La3YTeSe3At4 (Cm)

This crystal was modelled from LaSAt (R-3m; itself a constructed crystal) by replacing 75% of the S by Se in an ordered pattern, then replacing S by Te, then replacing 25% of the La by Y in an ordered pattern.

Method
We optimised the atoms and lattice with plane-wave r2SCAN+D3(BJ), keeping the symmetry. For comparison we relaxed it with the hybrid HSE06+D3(BJ).

Computing times, on virtual CPUs of a shared AMD EPYC server
Method | k-points | One run
r2SCAN+D3(BJ) | 5×3×5 | 3.7 min on 2 CPUs
HSE06+D3(BJ) | 4×2×4 | 2.5 min on 8 CPUs
DD-r2SCANH+SOC | 3×2×3 | 4.4 min on 16 CPUs
One run is the wall time to compute the 12-atom cell from scratch, at fixed geometry with those k-points, plus any analysis of its bands, orbitals and charges, which differs between methods. One run of DD-r2SCANH+SOC leaves out the run for its permittivity. Semilocal runs correct the energies, forces and stresses of HSE06+D3(BJ) for a coarse k-mesh, and a single run's time leaves them out.

Spin-orbit coupling is left out of the properties listed below, though the crystal holds Te. Spin-orbit coupling splits the 6p bands of At by 2 eV or more, so the gaps, masses and densities of states of a method without it are rough. HSE06+D3(BJ): In tests on layered crystals, this functional made a layer's own lattice about 1% too small, and put the layers about 3% too close. The HSE06+D3(BJ) k-mesh is coarse, which can put its gap about 0.05 eV off.

Structure
The crystal is monoclinic (Cm). Its primitive cell in fractional coordinates:
a, b, c = 4.871, 8.463, 11.724 Å; α, β, γ = 96.98°, 101.99°, 90°
Te 0.2958 0.0981 0.5916
Se 0.7963 0.5994 0.5926
Se 0.6989 0.9071 0.3978
Se 0.1985 0.3914 0.397
Y 0.1624 0.052 0.3248
La 0.6637 0.5568 0.3273
La 0.8403 0.9338 0.6806
La 0.3359 0.4567 0.6718
At 0.0748 0.7034 0.1497
At 0.5754 0.1805 0.1507
At 0.9273 0.3159 0.8546
At 0.4307 0.805 0.8615

Properties
Property | Method and value
Band gap (eV) | r2SCAN+D3(BJ) gives 2.24, HSE06+D3(BJ) gives 2.68
Formation energy (eV/atom) | r2SCAN+D3(BJ) gives −1.942, HSE06+D3(BJ) gives −1.916
Volume per atom (Å³) | r2SCAN+D3(BJ) gives 39.09, HSE06+D3(BJ) gives 36.70

In r2SCAN+D3(BJ) the gap is indirect; the valence edge is mainly Se p and At p; the conduction edge is mainly La d and La f.

Stability
At 0 K, r2SCAN+D3(BJ) finds no imaginary vibration at the zone centre. Its r2SCAN+D3(BJ) energy of mixing from La4TeSe3At4 and Y4TeSe3At4 in the Cm structure is +12 meV/atom.